Relaxed structures: In0.0625Al0.9375As0.5625Sb0.4375/In0.25Al0.75As0.5Sb0.5 on InP(001)

Each layer is strained to the substrate's lattice, and an alloy is one quasirandom cell.

A superlattice of the two layers (Al40As25In8Sb23), relaxed in r2SCAN:
96
Lattice="8.3226 0 0 0 8.3226 0 0 0 36.1167" pbc="T T T"
Al 4.272 4.249 0.808
Al 8.179 4.197 0.884
In 0.015 8.3 0.942
Al 4.163 8.268 0.86
Sb 2.092 4.18 2.307
As 6.121 0.007 2.352
As 6.197 4.168 2.355
As 2.216 8.319 2.369
Al 6.2 2.059 3.74
Al 6.14 6.272 3.71
Al 2.115 1.986 3.802
Al 2.194 6.349 3.799
As 8.307 2.006 5.119
As 4.174 2.043 5.176
As 4.189 6.295 5.213
Sb 8.307 6.29 5.224
Al 4.166 4.158 6.455
Al 4.175 0.023 6.644
Al 0 4.008 6.552
Al 8.311 0.128 6.743
As 2.115 0.054 8.08
As 6.208 0.058 8.072
Sb 2.126 4.123 8.085
Sb 6.202 4.123 8.09
Al 2.101 6.354 9.506
Al 6.223 6.373 9.485
Al 2.215 1.981 9.633
Al 6.12 1.965 9.613
As 4.183 1.998 11.122
Sb 8.314 2.1 11.059
Sb 8.309 6.217 11.057
Sb 4.176 6.299 11.13
Al 4.253 4.027 12.512
Al 4.177 0.112 12.709
Al 8.208 4.153 12.673
In 0.003 8.322 12.832
Sb 2.131 4.119 14.078
As 6.168 4.116 14.074
As 6.107 0.037 14.234
As 2.231 0.061 14.221
Al 6.088 6.207 15.457
Al 2.258 6.326 15.529
Al 6.21 2.108 15.586
Al 2.112 2.016 15.693
Sb 8.322 6.177 16.854
As 8.293 2.118 16.964
As 4.188 6.241 17.032
As 4.196 2.065 17.054
Al 0.024 4.085 18.426
Al 4.154 4.152 18.385
Al 4.238 8.311 18.439
In 8.237 0.023 18.562
Sb 2.107 4.152 20.047
Sb 6.232 4.235 19.965
As 6.09 8.215 20.016
Sb 2.201 0.004 20.119
In 6.199 1.981 21.555
Al 6.129 6.332 21.563
Al 2.109 2.099 21.691
Al 2.193 6.223 21.686
As 4.203 6.269 23.114
Sb 8.283 6.272 23.103
Sb 0.029 2.037 23.289
Sb 4.12 2.062 23.346
Al 4.265 4.341 24.638
Al 8.192 4.218 24.74
Al 4.161 8.145 24.738
Al 0.007 8.243 24.846
Sb 2.107 4.283 26.146
As 6.212 8.179 26.149
As 6.187 4.309 26.155
As 2.116 8.15 26.156
In 6.145 2.08 27.573
In 2.197 1.966 27.663
Al 6.217 6.25 27.683
Al 2.097 6.326 27.778
As 8.301 6.216 29.05
As 4.177 6.285 29.137
As 4.204 2.032 29.328
Sb 8.304 2.135 29.287
Al 4.151 4.204 30.513
Al 0.02 4.371 30.651
Al 4.228 8.267 30.663
In 8.236 8.155 30.814
Sb 6.191 4.326 32.142
Sb 2.14 4.255 32.219
As 6.074 8.155 32.253
Sb 2.203 8.278 32.366
In 6.217 2.014 33.649
Al 2.103 2.15 33.798
Al 6.061 6.322 33.86
Al 2.251 6.216 33.992
Sb 8.275 6.185 35.299
Sb 4.129 2.088 35.444
Sb 0.031 2.155 35.379
As 4.206 6.268 35.499
